Relaxed surfaces of Ba4Zr3TiO12 (P4/mmm)

Miller indices refer to the conventional cell with roughly a = 4.2 Å, c = 16.8 Å. A slab's termination, or an adsorbate's site, needn't be the most stable one. Unless it was free, the lattice is the bulk crystal's, which may come from another functional.

A (001) slab with NH3 added as an adsorbate (Ba8H3NO24Ti2Zr6), relaxed in r2SCAN with the first 14 atoms held:
44
Lattice="4.1648 4.1648 0 -4.1648 4.1648 0 0 0 30.2382" pbc="T T F"
O -2.02 2.147 6.685
O -2.017 6.309 6.685
Ba -0.098 4.068 6.758
Ba 4.066 4.069 6.758
Ti 1.949 1.949 8.546
Ti 1.948 6.115 8.546
O 0.075 2.068 8.561
O -2.093 4.238 8.563
O 2.07 4.239 8.561
O 0.074 6.234 8.563
Ba 0 0 10.545
O -2.082 2.082 10.537
O 2.082 2.082 10.537
Ba 0 4.165 10.545
O 0.004 2.028 12.635
Zr 2.081 2.082 12.638
Zr -2.076 2.082 12.668
O -2.028 4.167 12.656
O 2.024 4.163 12.658
O 0 6.298 12.675
O -2.038 2.087 14.77
O 2.043 2.082 14.765
Ba -4.161 4.164 14.765
Ba 0.003 4.166 14.762
O -2.108 4.171 16.816
O 2.134 4.161 16.808
Zr -2.074 6.247 16.835
O 0 6.213 16.83
Zr -2.082 2.081 16.93
O 0.015 2.117 16.979
Ba 0.013 4.183 19.001
O 1.963 6.245 18.999
O -1.943 6.253 19.013
Ba 0.016 8.309 18.997
O -2.094 4.156 20.834
O 2.045 4.177 20.845
O 0.031 2.069 20.976
Zr 2.026 2.079 20.972
Zr -1.95 2.077 21.203
O -0.055 6.268 21.336
H 0.218 6.347 22.294
N 1.798 6.31 23.317
H -2.255 2.967 23.897
H 1.773 5.508 23.934

A (001) slab with NH3 added as an adsorbate (Ba8H3NO24Ti2Zr6), relaxed in r2SCAN with the first 14 atoms held:
44
Lattice="4.1648 4.1648 0 -4.1648 4.1648 0 0 0 30.2382" pbc="T T F"
O -2.02 2.147 6.685
O -2.017 6.309 6.685
Ba -0.098 4.068 6.758
Ba 4.066 4.069 6.758
Ti 1.949 1.949 8.546
Ti 1.948 6.115 8.546
O 0.075 2.068 8.561
O -2.093 4.238 8.563
O 2.07 4.239 8.561
O 0.074 6.234 8.563
Ba 0 0 10.545
O -2.082 2.082 10.537
O 2.082 2.082 10.537
Ba 0 4.165 10.545
O -2.195 4.167 12.648
Zr -2.08 6.247 12.644
Zr -2.081 2.085 12.656
O 0.002 2.194 12.66
O 2.192 4.166 12.662
O 0.001 6.136 12.651
O -2.089 2.099 14.768
Ba -4.162 4.166 14.776
Ba 0.003 4.166 14.777
O -2.071 6.237 14.763
Zr 2.086 2.086 16.846
O 0.005 1.974 16.861
Zr -2.077 2.083 16.882
O -1.969 4.17 16.896
O 1.972 4.166 16.853
O 0.001 6.361 16.889
O 2.065 2.116 18.991
O 2.098 6.23 19.005
Ba -4.148 4.158 19.074
Ba 0.002 4.171 19.078
O -2.095 4.182 21.024
Zr -2.075 6.248 20.969
O -0.009 6.245 21.035
Zr -2.059 2.065 21.054
O 0.007 2.099 21.084
O 2.097 4.165 21.094
H 0.949 7.338 23.231
N -2.462 2.523 23.427
H -1.718 3.02 23.899
H 1.355 5.948 24.023
